Relaxed point defects in MgO (Fm-3m)

Each is one defect in a periodic cell, named by the atoms that it adds and removes. Nearby atoms may have rearranged, and its site needn't be the most stable one. Unless it was free, the lattice is the bulk crystal's, which may come from another functional.

Cu in place of one Mg atom (CuMg79O80, charge -1), relaxed in r2SCAN:
160
Lattice="-4.2043 8.4086 8.4086 -8.4086 8.4086 -4.2043 -4.2043 -8.4086 8.4086" pbc="T T T"
Cu -8.409 8.411 -4.201
O -4.204 4.204 -2.102
Mg -8.409 6.332 -2.129
O -6.307 6.306 -2.102
O -8.411 8.409 -1.98
O -4.218 2.113 -0.002
Mg -2.076 2.077 -0.001
Mg -8.411 4.207 -0.001
O -6.308 4.207 0
Mg -4.203 4.202 -0.003
Mg -10.507 6.31 -0.004
O -8.411 6.296 0.014
Mg -6.313 6.311 -0.004
Mg -8.411 8.409 0.022
Mg -10.507 10.507 -0.004
Mg -6.306 0 2.102
O -4.218 0 2.11
Mg -2.077 0 2.074
O -10.511 2.103 2.102
Mg -8.413 2.098 2.109
O -6.306 2.104 2.102
Mg -4.201 2.099 2.095
O -2.102 2.103 2.102
Mg -10.515 4.202 2.106
O -8.408 4.202 2.103
Mg -6.306 4.205 2.102
O -4.204 4.203 2.101
O -10.511 6.309 2.104
Mg -8.408 6.302 2.105
O -6.306 6.305 2.102
Mg -10.514 8.409 2.102
O -8.412 8.409 2.106
Mg -6.306 8.409 2.102
O -10.511 10.509 2.104
Mg -8.408 10.516 2.104
Mg -10.515 12.616 2.106
O -2.102 -4.204 4.204
Mg -6.304 -2.107 4.204
O -4.205 -2.102 4.2
O -10.388 0 4.206
Mg -8.386 0 4.206
O -6.303 0 4.207
Mg -4.201 0 4.198
O -2.114 0 4.216
Mg -10.537 2.077 4.205
O -8.395 2.113 4.206
Mg -6.304 2.107 4.204
O -4.205 2.102 4.201
O -10.5 4.219 4.205
Mg -8.41 4.202 4.207
O -6.305 4.207 4.204
Mg -4.202 4.207 4.205
O -2.102 4.205 4.204
Mg -10.505 6.308 4.206
O -8.405 6.307 4.204
Mg -6.299 6.311 4.208
O -4.202 6.296 4.19
O -10.512 8.409 4.201
Mg -8.402 8.409 4.208
O -6.315 8.409 4.19
Mg -10.505 10.51 4.205
O -8.405 10.511 4.204
O -10.5 12.598 4.205
Mg -6.302 -4.207 6.311
O -4.204 -4.189 6.295
Mg -8.412 -2.098 6.302
O -6.304 -2.1 6.306
Mg -4.203 -2.101 6.301
Mg -10.539 0 6.281
O -8.397 0 6.319
Mg -6.306 0 6.31
O -4.207 0 6.307
Mg -12.614 2.078 6.28
O -10.511 2.103 6.307
Mg -8.412 2.099 6.302
O -6.304 2.101 6.306
Mg -4.203 2.101 6.301
O -12.614 4.219 6.317
Mg -10.515 4.202 6.302
O -8.408 4.205 6.306
Mg -6.302 4.207 6.311
O -4.204 4.19 6.296
Mg -12.614 6.308 6.312
O -10.513 6.309 6.306
Mg -8.405 6.31 6.31
O -6.306 6.306 6.306
Mg -4.204 6.332 6.333
O -12.61 8.409 6.305
Mg -10.511 8.409 6.303
O -8.421 8.409 6.294
Mg -6.278 8.409 6.332
Mg -12.614 10.51 6.312
O -10.513 10.509 6.306
Mg -8.405 10.507 6.31
O -12.614 12.598 6.317
Mg -10.515 12.616 6.302
O -4.204 -6.183 8.408
O -6.317 -4.189 8.408
Mg -4.205 -4.18 8.408
O -8.412 -2.102 8.409
Mg -6.312 -2.101 8.407
O -4.204 -2.094 8.408
O -10.502 0 8.422
Mg -8.415 0 8.405
O -6.305 0 8.412
Mg -4.204 0 8.408
O -12.615 2.113 8.422
Mg -10.518 2.098 8.405
O -8.412 2.102 8.409
Mg -6.312 2.101 8.407
O -4.204 2.095 8.408
Mg -12.615 4.202 8.407
O -10.512 4.202 8.409
Mg -8.408 4.207 8.406
O -6.317 4.19 8.408
Mg -4.204 4.18 8.408
O -4.204 6.183 8.408
O -12.613 6.307 8.412
Mg -10.513 6.302 8.409
O -8.423 6.296 8.406
Mg -6.28 6.332 8.408
O -14.703 8.409 8.396
Mg -12.616 8.409 8.415
O -10.515 8.409 8.405
Mg -8.432 8.409 8.406
O -6.429 8.409 8.407
O -12.613 10.511 8.412
Mg -10.513 10.516 8.409
Mg -6.302 -4.207 10.506
Mg -8.409 -2.107 10.508
O -6.306 -2.1 10.508
O -8.406 0 10.507
Mg -6.303 0 10.511
O -10.511 2.104 10.511
Mg -8.409 2.107 10.508
O -6.306 2.1 10.508
O -12.613 4.207 10.512
Mg -10.511 4.205 10.511
O -8.409 4.207 10.509
Mg -6.302 4.207 10.506
O -14.715 6.306 10.511
Mg -12.617 6.311 10.518
O -10.511 6.305 10.511
Mg -8.405 6.311 10.504
O -6.307 6.306 10.51
Mg -14.741 8.409 10.539
O -12.599 8.409 10.502
Mg -6.311 -2.098 12.616
Mg -8.406 0 12.59
Mg -10.504 2.098 12.617
O -8.407 2.113 12.599
Mg -6.31 2.099 12.616
Mg -12.614 4.207 12.615
O -10.51 4.202 12.613
Mg -8.406 4.202 12.614
Mg -14.741 6.332 12.613
O -12.599 6.296 12.615
O -8.407 0 14.593
O -10.511 2.103 14.715
Mg -8.408 2.077 14.741

Cu in place of one Mg atom (CuMg79O80, charge +1, atomic moments summing to 1.9 μB), relaxed in r2SCAN:
160
Lattice="-4.2043 8.4086 8.4086 -8.4086 8.4086 -4.2043 -4.2043 -8.4086 8.4086" pbc="T T T"
O -8.408 8.409 -2.156
O -4.204 4.204 -2.102
Mg -8.408 6.297 -2.093
O -6.313 6.313 -2.109
Cu 0 0 0
O -4.198 2.092 0.001
Mg -2.111 2.112 0
Mg -8.409 4.203 0.001
O -6.308 4.204 -0.002
Mg -4.205 4.205 0
Mg -10.51 6.305 0.002
O -8.407 6.317 -0.006
Mg -6.304 6.304 0
O -10.497 8.409 -0.006
Mg -8.408 8.409 0.037
Mg -10.51 10.513 0.002
Mg -6.307 0 2.102
O -4.195 0 2.092
Mg -2.11 0 2.112
O -10.518 2.096 2.109
Mg -8.408 2.104 2.1
O -6.306 2.101 2.102
Mg -4.204 2.104 2.104
O -2.095 2.096 2.096
Mg -10.509 4.206 2.101
O -8.41 4.204 2.103
Mg -6.306 4.204 2.102
O -4.203 4.204 2.101
O -10.509 6.306 2.103
Mg -8.408 6.305 2.108
O -6.306 6.308 2.102
Mg -10.51 8.409 2.109
O -8.406 8.409 2.111
Mg -6.306 8.409 2.102
O -10.509 10.511 2.103
Mg -8.408 10.513 2.108
Mg -10.509 12.611 2.101
O -2.102 -4.204 4.204
Mg -6.301 -2.104 4.204
O -4.199 -2.102 4.204
O -10.565 0 4.203
Mg -8.372 0 4.204
O -6.297 0 4.201
Mg -4.201 0 4.205
Mg -10.502 2.112 4.204
O -8.415 2.092 4.203
Mg -6.301 2.104 4.204
O -4.199 2.102 4.204
O -10.521 4.197 4.205
Mg -8.407 4.205 4.205
O -6.305 4.204 4.206
Mg -4.204 4.203 4.203
O -2.102 4.204 4.204
Mg -10.509 6.311 4.206
O -8.408 6.306 4.209
Mg -6.308 6.304 4.204
O -4.206 6.317 4.211
O -10.508 8.409 4.21
Mg -8.409 8.409 4.208
O -6.296 8.409 4.214
Mg -10.509 10.507 4.206
O -8.408 10.511 4.209
O -10.521 12.62 4.205
Mg -6.307 -4.203 6.305
O -4.203 -4.211 6.317
Mg -8.407 -2.104 6.306
O -6.305 -2.102 6.305
Mg -4.203 -2.098 6.305
Mg -10.501 0 6.314
O -8.414 0 6.293
Mg -6.3 0 6.306
O -4.199 0 6.304
Mg -12.613 2.111 6.316
O -10.517 2.096 6.299
Mg -8.407 2.104 6.306
O -6.306 2.102 6.305
Mg -4.203 2.098 6.305
O -12.614 4.197 6.296
Mg -10.51 4.206 6.308
O -8.409 4.204 6.306
Mg -6.307 4.203 6.305
O -4.203 4.212 6.317
Mg -12.615 6.311 6.308
O -10.512 6.306 6.308
Mg -8.41 6.305 6.307
O -6.3 6.313 6.314
Mg -4.205 6.297 6.297
O -12.618 8.409 6.309
Mg -10.517 8.409 6.307
O -8.403 8.409 6.32
Mg -6.317 8.408 6.299
Mg -12.615 10.507 6.308
O -10.512 10.511 6.308
Mg -8.41 10.512 6.307
O -12.614 12.62 6.296
Mg -10.51 12.611 6.308
O -4.204 -6.361 8.409
O -6.296 -4.212 8.408
Mg -4.204 -4.168 8.409
O -8.409 -2.102 8.404
Mg -6.308 -2.098 8.407
O -4.204 -2.096 8.409
O -10.521 0 8.399
Mg -8.408 0 8.405
O -6.309 0 8.403
Mg -4.204 0 8.409
O -12.612 2.092 8.402
Mg -10.509 2.104 8.409
O -8.409 2.102 8.404
Mg -6.308 2.098 8.407
O -4.204 2.096 8.409
Mg -12.613 4.205 8.41
O -10.512 4.204 8.407
Mg -8.41 4.203 8.408
O -6.296 4.212 8.408
Mg -4.204 4.168 8.409
O -12.618 6.307 8.409
Mg -10.516 6.305 8.409
O -8.402 6.317 8.41
Mg -6.316 6.297 8.409
O -4.204 6.361 8.409
Mg -12.616 8.409 8.408
O -10.52 8.409 8.412
Mg -8.445 8.409 8.409
O -6.252 8.409 8.41
O -12.618 10.511 8.409
Mg -10.516 10.512 8.409
Mg -6.308 -4.203 10.512
Mg -8.409 -2.104 10.505
O -6.308 -2.102 10.51
O -8.412 0 10.502
Mg -6.307 0 10.504
O -10.511 2.101 10.511
Mg -8.409 2.104 10.505
O -6.308 2.102 10.51
O -12.615 4.204 10.512
Mg -10.511 4.204 10.511
O -8.407 4.204 10.51
Mg -6.308 4.203 10.512
O -14.722 6.313 10.517
Mg -12.613 6.304 10.509
O -10.511 6.308 10.511
Mg -8.409 6.304 10.513
O -6.299 6.313 10.505
Mg -14.708 8.409 10.501
O -12.622 8.409 10.521
Mg -6.307 -2.104 12.611
Mg -8.409 0 12.576
O -6.32 0 12.619
Mg -10.513 2.104 12.613
O -8.41 2.092 12.619
Mg -6.307 2.104 12.611
Mg -12.612 4.203 12.613
O -10.51 4.204 12.615
Mg -8.408 4.205 12.612
Mg -14.706 6.297 12.613
O -12.619 6.317 12.612
O -10.504 2.096 14.722
Mg -8.409 2.112 14.706
O -8.41 0 14.769

Cu in place of one Mg atom (CuMg79O80, atomic moments summing to 1 μB), loosely relaxed in r2SCAN:
160
Lattice="-4.2043 8.4086 8.4086 -8.4086 8.4086 -4.2043 -4.2043 -8.4086 8.4086" pbc="T T T"
O -4.204 4.204 -2.102
Mg -8.41 6.321 -2.1
O -6.305 6.312 -2.105
O -8.41 8.408 -2.084
Cu 0 0 0
O -4.219 2.111 -0.002
Mg -2.119 2.079 0
Mg -8.41 4.209 -0.001
O -6.31 4.21 -0.002
Mg -4.206 4.203 -0.001
O -8.411 6.31 0
Mg -6.306 6.31 -0.002
Mg -8.409 8.408 0.014
Mg -6.307 0 2.102
O -4.217 0 2.11
Mg -2.112 0 2.087
O -10.509 2.097 2.105
Mg -8.403 2.102 2.104
O -6.306 2.105 2.102
Mg -4.21 2.102 2.101
O -2.104 2.097 2.099
Mg -10.51 4.198 2.104
O -8.409 4.205 2.103
Mg -6.307 4.207 2.102
O -4.204 4.205 2.102
O -10.512 6.303 2.104
Mg -8.41 6.305 2.103
O -6.307 6.309 2.102
Mg -10.514 8.408 2.105
O -8.411 8.409 2.105
Mg -6.307 8.408 2.102
O -10.512 10.514 2.104
Mg -8.41 10.512 2.103
Mg -10.51 12.619 2.104
O -2.102 -4.205 4.204
Mg -6.303 -2.108 4.206
O -4.204 -2.107 4.206
Mg -2.105 -2.1 4.204
O -10.403 0 4.205
Mg -8.376 0 4.207
O -6.298 0 4.208
Mg -4.203 0 4.205
O -2.102 0 4.205
Mg -10.494 2.078 4.205
O -8.394 2.11 4.206
Mg -6.303 2.108 4.206
O -4.205 2.106 4.206
Mg -2.105 2.1 4.204
O -10.517 4.194 4.204
Mg -8.407 4.203 4.205
O -6.303 4.211 4.207
Mg -4.203 4.209 4.205
O -2.102 4.204 4.205
Mg -10.512 6.305 4.205
O -8.411 6.305 4.204
Mg -6.307 6.31 4.207
O -4.202 6.31 4.204
O -10.515 8.409 4.202
Mg -8.413 8.409 4.205
O -6.308 8.409 4.205
Mg -10.512 10.512 4.205
O -8.411 10.513 4.204
O -10.517 12.623 4.204
Mg -6.307 -4.211 6.309
O -4.203 -4.216 6.314
Mg -8.402 -2.101 6.307
O -6.3 -2.107 6.31
Mg -4.203 -2.105 6.308
Mg -10.502 0 6.292
O -8.394 0 6.317
Mg -6.302 0 6.312
O -4.204 0 6.308
Mg -12.614 2.087 6.308
O -10.509 2.096 6.304
Mg -8.402 2.101 6.307
O -6.3 2.108 6.31
Mg -4.203 2.105 6.308
O -12.615 4.193 6.299
Mg -10.511 4.197 6.304
O -8.409 4.204 6.307
Mg -6.306 4.212 6.309
O -4.203 4.216 6.314
Mg -12.614 6.304 6.306
O -10.518 6.301 6.303
Mg -8.416 6.307 6.306
O -6.308 6.312 6.31
Mg -4.204 6.321 6.305
O -12.613 8.409 6.305
Mg -10.515 8.409 6.301
O -8.423 8.409 6.296
Mg -6.315 8.409 6.321
Mg -12.614 10.514 6.306
O -10.517 10.516 6.303
Mg -8.416 10.51 6.306
O -12.615 12.624 6.299
Mg -10.511 12.62 6.305
O -4.204 -6.354 8.409
O -6.3 -4.215 8.409
Mg -4.204 -4.201 8.409
O -8.407 -2.104 8.409
Mg -6.306 -2.104 8.408
O -4.205 -2.104 8.409
O -10.509 0 8.409
Mg -8.405 0 8.408
O -6.302 0 8.411
Mg -4.205 0 8.409
O -12.615 2.098 8.409
Mg -10.51 2.098 8.407
O -8.407 2.104 8.41
Mg -6.306 2.104 8.408
O -4.204 2.104 8.409
Mg -12.614 4.2 8.408
O -10.515 4.198 8.407
Mg -8.41 4.205 8.408
O -6.3 4.214 8.409
Mg -4.204 4.201 8.409
Mg -14.713 6.309 8.41
O -12.613 6.302 8.407
Mg -10.515 6.3 8.407
O -8.423 6.298 8.407
Mg -6.323 6.33 8.408
O -4.205 6.353 8.409
Mg -12.614 8.408 8.408
O -10.519 8.409 8.405
Mg -8.442 8.409 8.406
O -6.414 8.408 8.408
Mg -14.713 10.508 8.409
O -12.613 10.515 8.407
Mg -10.515 10.517 8.407
Mg -6.308 -4.21 10.509
Mg -8.408 -2.103 10.51
O -6.305 -2.106 10.509
O -8.407 0 10.508
Mg -6.303 0 10.508
O -10.511 2.1 10.511
Mg -8.408 2.103 10.51
O -6.305 2.105 10.509
O -12.614 4.203 10.511
Mg -10.511 4.202 10.511
O -8.408 4.203 10.511
Mg -6.308 4.21 10.509
O -14.713 6.311 10.514
Mg -12.608 6.307 10.512
O -10.511 6.303 10.511
Mg -8.414 6.307 10.509
O -6.309 6.311 10.508
Mg -14.706 8.408 10.527
O -12.6 8.409 10.503
Mg -8.409 0 12.6
O -6.307 0 12.612
Mg -10.511 2.098 12.615
O -8.407 2.098 12.613
Mg -12.611 4.205 12.614
O -10.507 4.198 12.615
Mg -8.408 4.2 12.614
Mg -14.698 6.33 12.613
O -12.598 6.298 12.615
O -8.408 0 14.697
O -10.512 2.097 14.718
Mg -8.408 2.088 14.714

Cu in place of one Mg atom (CuMg79O80, charge +2, atomic moments summing to 1 μB), relaxed in r2SCAN:
160
Lattice="-4.2043 8.4086 8.4086 -8.4086 8.4086 -4.2043 -4.2043 -8.4086 8.4086" pbc="T T T"
O -8.409 8.409 -2.159
O -4.204 4.204 -2.102
Mg -8.409 6.298 -2.095
O -6.313 6.312 -2.108
Cu 0 0 0
O -4.198 2.093 0.001
Mg -2.111 2.111 0
Mg -8.409 4.204 0
O -6.308 4.205 -0.002
Mg -4.205 4.205 0
O -8.408 6.317 -0.006
Mg -6.306 6.305 -0.001
O -10.5 8.409 -0.005
Mg -8.409 8.409 0.034
Mg -6.306 0 2.102
O -4.196 0 2.093
Mg -2.11 0 2.112
O -10.517 2.097 2.108
Mg -8.409 2.104 2.1
O -6.306 2.102 2.102
Mg -4.204 2.104 2.105
O -2.096 2.097 2.096
Mg -10.51 4.205 2.102
O -8.41 4.206 2.103
Mg -6.306 4.205 2.102
O -4.203 4.206 2.101
O -10.51 6.307 2.102
Mg -8.408 6.305 2.107
O -6.306 6.308 2.102
Mg -10.51 8.409 2.107
O -8.406 8.409 2.112
Mg -6.306 8.409 2.102
O -10.51 10.51 2.102
Mg -8.408 10.512 2.107
Mg -10.51 12.612 2.102
O -2.102 -4.204 4.204
Mg -6.304 -2.104 4.204
O -4.201 -2.102 4.205
Mg -2.102 -2.103 4.204
O -10.564 0 4.203
Mg -8.377 0 4.203
O -6.298 0 4.201
Mg -4.202 0 4.203
Mg -10.502 2.111 4.205
O -8.415 2.093 4.203
Mg -6.303 2.104 4.204
O -4.201 2.102 4.205
Mg -2.102 2.103 4.204
O -10.52 4.197 4.205
Mg -8.407 4.205 4.205
O -6.305 4.205 4.206
Mg -4.204 4.204 4.204
O -2.102 4.204 4.204
Mg -10.509 6.308 4.205
O -8.408 6.307 4.209
Mg -6.307 6.305 4.205
O -4.205 6.317 4.21
O -10.509 8.409 4.21
Mg -8.408 8.409 4.208
O -6.296 8.409 4.214
Mg -10.509 10.509 4.205
O -8.408 10.51 4.209
O -10.52 12.62 4.205
Mg -6.307 -4.204 6.305
O -4.203 -4.211 6.316
Mg -8.409 -2.104 6.304
O -6.306 -2.102 6.306
Mg -4.204 -2.1 6.305
Mg -10.502 0 6.312
O -8.415 0 6.295
Mg -6.303 0 6.303
O -4.2 0 6.304
Mg -12.614 2.11 6.314
O -10.518 2.096 6.3
Mg -8.409 2.104 6.304
O -6.306 2.102 6.306
Mg -4.204 2.1 6.305
O -12.614 4.197 6.296
Mg -10.51 4.205 6.307
O -8.408 4.204 6.306
Mg -6.307 4.204 6.305
O -4.203 4.211 6.316
Mg -12.613 6.309 6.308
O -10.511 6.307 6.306
Mg -8.408 6.305 6.309
O -6.299 6.312 6.312
Mg -4.203 6.298 6.298
O -12.617 8.409 6.308
Mg -10.514 8.409 6.309
O -8.402 8.409 6.318
Mg -6.315 8.409 6.301
Mg -12.613 10.509 6.308
O -10.511 10.511 6.306
Mg -8.408 10.512 6.309
O -12.614 12.62 6.296
Mg -10.51 12.613 6.307
O -4.204 -6.362 8.408
O -6.297 -4.211 8.408
Mg -4.204 -4.17 8.409
O -8.409 -2.102 8.404
Mg -6.308 -2.101 8.408
O -4.204 -2.095 8.408
O -10.521 0 8.399
Mg -8.409 0 8.404
O -6.308 0 8.403
Mg -4.204 0 8.408
O -12.612 2.092 8.402
Mg -10.51 2.104 8.408
O -8.409 2.102 8.404
Mg -6.308 2.1 8.408
O -4.204 2.096 8.408
Mg -12.613 4.205 8.409
O -10.512 4.204 8.407
Mg -8.41 4.204 8.408
O -6.297 4.211 8.408
Mg -4.204 4.17 8.408
O -12.616 6.306 8.408
Mg -10.514 6.305 8.409
O -8.402 6.315 8.41
Mg -6.315 6.298 8.408
O -4.204 6.362 8.409
Mg -12.615 8.408 8.409
O -10.519 8.409 8.411
Mg -8.441 8.409 8.41
O -6.253 8.409 8.41
O -12.616 10.511 8.408
Mg -10.514 10.512 8.409
Mg -6.307 -4.203 10.511
Mg -8.409 -2.104 10.506
O -6.307 -2.101 10.51
O -8.411 0 10.501
Mg -6.307 0 10.505
O -10.511 2.1 10.511
Mg -8.409 2.103 10.506
O -6.307 2.102 10.51
O -12.614 4.203 10.511
Mg -10.511 4.203 10.511
O -8.407 4.203 10.51
Mg -6.307 4.204 10.511
O -14.721 6.312 10.517
Mg -12.613 6.304 10.508
O -10.511 6.307 10.511
Mg -8.408 6.304 10.513
O -6.3 6.312 10.504
Mg -14.707 8.408 10.501
O -12.621 8.409 10.52
Mg -6.307 -2.103 12.613
Mg -8.408 0 12.578
O -6.317 0 12.618
Mg -10.512 2.104 12.613
O -8.409 2.092 12.619
Mg -6.307 2.103 12.613
Mg -12.612 4.204 12.613
O -10.509 4.204 12.614
Mg -8.408 4.205 12.612
Mg -14.707 6.298 12.613
O -12.619 6.315 12.611
O -10.504 2.096 14.721
Mg -8.408 2.11 14.707
O -8.409 0 14.772

C in place of one O atom (CMg39O38, charge +2), loosely relaxed in r2SCAN:
78
Lattice="-6.3065 4.2043 6.3065 -6.3065 -6.3065 4.2043 6.3065 4.2043 6.3065" pbc="T T T"
O -2.103 -2.115 2.137
Mg -2.129 -0.028 2.108
O -0.015 -0.033 2.076
O 0.542 2.102 3.664
Mg -4.259 -4.213 4.119
O -4.205 -2.133 4.248
Mg -2.101 -2.121 4.219
Mg 0.038 -0.08 4.162
Mg -4.225 0.007 4.201
O -2.063 0.051 4.197
O -4.244 2.114 4.215
Mg -2.266 2.109 4.188
Mg 2.375 2.113 4.483
Mg -6.588 -4.218 6.038
O -6.312 -2.082 6.28
O -2.124 -2.124 6.307
Mg -4.193 -1.954 6.31
Mg -6.319 0.022 6.293
O -4.197 0.038 6.294
Mg -2.084 0.026 6.286
O 0.012 0.057 6.253
O -6.291 2.101 6.323
Mg -4.216 2.102 6.31
O -2.053 2.118 6.258
O 0.011 4.158 6.264
O 4.198 4.204 6.314
O 2.104 2.105 6.381
Mg 0.02 2.112 6.463
C -4.765 -4.205 6.866
O -8.369 -2.147 8.4
O -4.173 -2.072 8.419
Mg -2.076 -2.076 8.408
Mg -6.267 -2.027 8.369
Mg -8.414 -0.008 8.416
O -6.316 0.001 8.412
Mg -4.202 0.017 8.405
O -2.105 0.013 8.37
Mg -0.015 -0.003 8.391
Mg -6.309 2.074 8.414
O -4.192 2.073 8.406
Mg -2.099 2.097 8.418
O -0.003 2.115 8.441
Mg 2.115 2.098 8.441
Mg -4.204 4.061 8.403
O -2.131 4.227 8.413
Mg 0.006 4.211 8.428
O 2.095 4.197 8.429
Mg -2.169 -0.003 10.435
O -0.052 -0.006 10.423
O -10.516 -2.079 10.538
Mg -8.404 -2.1 10.507
Mg -4.201 -2.078 10.541
Mg -6.308 -0.006 10.508
O -4.22 -0.004 10.506
O -6.306 2.085 10.514
Mg -4.196 2.079 10.526
O -2.106 2.088 10.512
Mg -0.011 2.121 10.5
O -4.173 4.183 10.515
Mg -2.078 4.179 10.522
O 0.002 4.202 10.51
Mg 0.015 6.306 10.524
O -8.462 -0.015 10.565
O -2.013 6.308 10.561
O -6.291 -0.011 12.602
Mg -4.232 0.004 12.603
O -2.177 -0.001 12.617
Mg -6.298 2.098 12.606
O -4.212 2.106 12.618
Mg -2.128 2.127 12.609
Mg -4.198 4.183 12.631
O -2.106 4.21 12.626
Mg -0.01 8.384 12.588
Mg -8.313 -0.004 12.665
Mg -2.033 6.305 12.688
O -6.306 2.113 14.694
Mg -4.226 2.108 14.707
O -4.207 4.194 14.704

C in place of one O atom (CMg39O38, charge +4), loosely relaxed in r2SCAN:
78
Lattice="-6.3065 4.2043 6.3065 -6.3065 -6.3065 4.2043 6.3065 4.2043 6.3065" pbc="T T T"
O -2.059 -2.062 2.123
Mg -2.194 0.014 2.115
O 0.212 0.213 2.339
C 1.089 1.1 3.113
Mg -4.191 -4.202 4.023
O 0.206 1.881 3.992
O -4.205 -2.151 4.248
Mg -2.138 -2.146 4.207
Mg -4.217 0.024 4.196
O -2.136 0.005 4.206
O -4.213 2.131 4.193
Mg -2.199 2.104 4.182
Mg -0.2 -0.191 4.388
Mg 2.3 2.286 4.413
Mg -6.524 -4.015 6.12
O -6.274 -2.089 6.296
O -2.137 -2.141 6.3
Mg -4.196 -1.908 6.292
Mg -6.304 0.038 6.294
Mg -2.131 0.031 6.334
O -0.007 0.008 6.32
O -4.204 0.061 6.303
Mg -4.202 2.097 6.265
O -2.062 2.119 6.266
O 2.115 2.114 6.332
O -6.288 2.161 6.347
O 0.025 4.166 6.25
O 4.25 4.214 6.333
Mg 0.017 2.1 6.398
Mg -4.007 4.005 8.222
O -8.364 -2.124 8.37
O -4.193 -2.1 8.365
Mg -2.055 -2.063 8.39
Mg -6.286 -2.009 8.378
Mg -8.393 0.007 8.385
O -6.31 0.006 8.395
Mg -4.193 0.01 8.402
O -2.094 0.006 8.403
Mg -0.001 0.009 8.394
Mg -6.291 2.018 8.424
O -4.194 2.088 8.411
Mg -2.058 2.076 8.409
O 0.012 2.11 8.425
Mg 2.115 2.119 8.415
O -2.08 4.242 8.406
Mg 0.041 4.207 8.401
O 2.098 4.2 8.415
O -4.44 4.424 10.301
O -10.5 -2.059 10.499
Mg -8.352 -2.102 10.451
Mg -4.198 -2.069 10.546
O -8.439 -0.018 10.542
Mg -6.288 -0.019 10.496
O -4.198 -0.021 10.492
Mg -2.134 -0.003 10.468
O 0.036 0.002 10.503
Mg -4.21 2.004 10.498
O -6.307 2.074 10.509
O -2.125 2.147 10.497
Mg 0.018 2.147 10.477
Mg -1.989 4.228 10.495
O 0.027 4.226 10.514
O -2.082 6.315 10.474
Mg 0.037 6.323 10.508
Mg -8.214 0.006 12.598
O -6.253 -0.002 12.593
Mg -4.21 0.009 12.602
O -2.136 0.01 12.599
Mg -6.28 2.078 12.634
O -4.207 2.161 12.555
Mg -2.146 2.165 12.587
O -2.126 4.243 12.563
Mg -4.213 4.232 12.682
Mg -2.046 6.331 12.664
O -6.29 2.115 14.689
Mg -4.19 2.106 14.674
O -4.181 4.213 14.679
Mg -6.286 2.12 16.716

C in place of one O atom (CMg39O38, charge +1, atomic moments summing to 0.6 μB), loosely relaxed in r2SCAN:
78
Lattice="-6.3065 4.2043 6.3065 -6.3065 -6.3065 4.2043 6.3065 4.2043 6.3065" pbc="T T T"
O -2.101 -2.101 2.109
Mg -2.114 -0.006 2.107
O 0.009 0.013 2.105
Mg -4.201 -4.2 4.058
O -4.204 -2.107 4.215
Mg -2.097 -2.097 4.207
Mg -4.202 0.02 4.195
O -2.102 0.007 4.206
Mg -0.001 0.004 4.206
O -4.202 2.112 4.21
Mg -2.115 2.111 4.219
O 0.009 2.109 4.197
Mg 2.105 2.107 4.35
Mg -6.453 -4.2 6.307
C -4.202 -4.2 6.307
O -6.3 -2.105 6.307
O -2.107 -2.106 6.307
Mg -4.203 -1.951 6.305
Mg -6.315 0.019 6.303
O -4.202 0.038 6.305
Mg -2.088 0.018 6.305
O 0.004 0.009 6.303
O -6.303 2.111 6.312
Mg -4.202 2.105 6.302
O -2.1 2.111 6.313
Mg -0.01 2.111 6.321
O 2.105 2.11 6.339
O 4.203 4.208 6.31
O -8.408 -2.096 8.408
Mg -6.307 -2.097 8.411
O -4.201 -2.109 8.4
Mg -2.094 -2.096 8.411
Mg -8.397 0.002 8.398
O -6.306 -0.001 8.405
Mg -4.203 0.006 8.417
O -2.101 0 8.407
Mg -0.011 0.001 8.396
Mg -6.315 2.093 8.414
O -4.202 2.073 8.413
Mg -2.089 2.092 8.415
O 0.003 2.103 8.414
Mg 2.105 2.115 8.407
Mg -4.202 4.061 8.41
O -2.105 4.216 8.413
Mg 0.018 4.198 8.414
O 2.106 4.206 8.414
O -10.509 -2.086 10.521
Mg -8.403 -2.098 10.512
O -6.302 -2.098 10.515
Mg -4.203 -2.085 10.526
Mg -0.002 -2.098 10.511
O -8.412 0.003 10.522
Mg -6.288 0.002 10.5
O -4.201 0 10.509
Mg -2.114 0.001 10.502
O 0.01 0.004 10.52
O -6.303 2.105 10.512
Mg -4.203 2.092 10.523
O -2.103 2.105 10.512
Mg -0.003 2.108 10.513
O -4.201 4.219 10.501
Mg -2.095 4.208 10.513
O 0.005 4.212 10.512
O -2.107 6.313 10.505
Mg 0.018 6.315 10.524
Mg -8.257 0.005 12.616
O -6.269 0.004 12.613
Mg -4.202 0.006 12.615
O -2.135 0.006 12.617
Mg -6.29 2.118 12.611
O -4.203 2.111 12.609
Mg -2.116 2.119 12.611
Mg -4.201 4.202 12.616
O -2.1 4.214 12.611
Mg -2.087 6.315 12.629
O -6.301 2.108 14.714
Mg -4.202 2.097 14.702
O -4.204 4.208 14.682
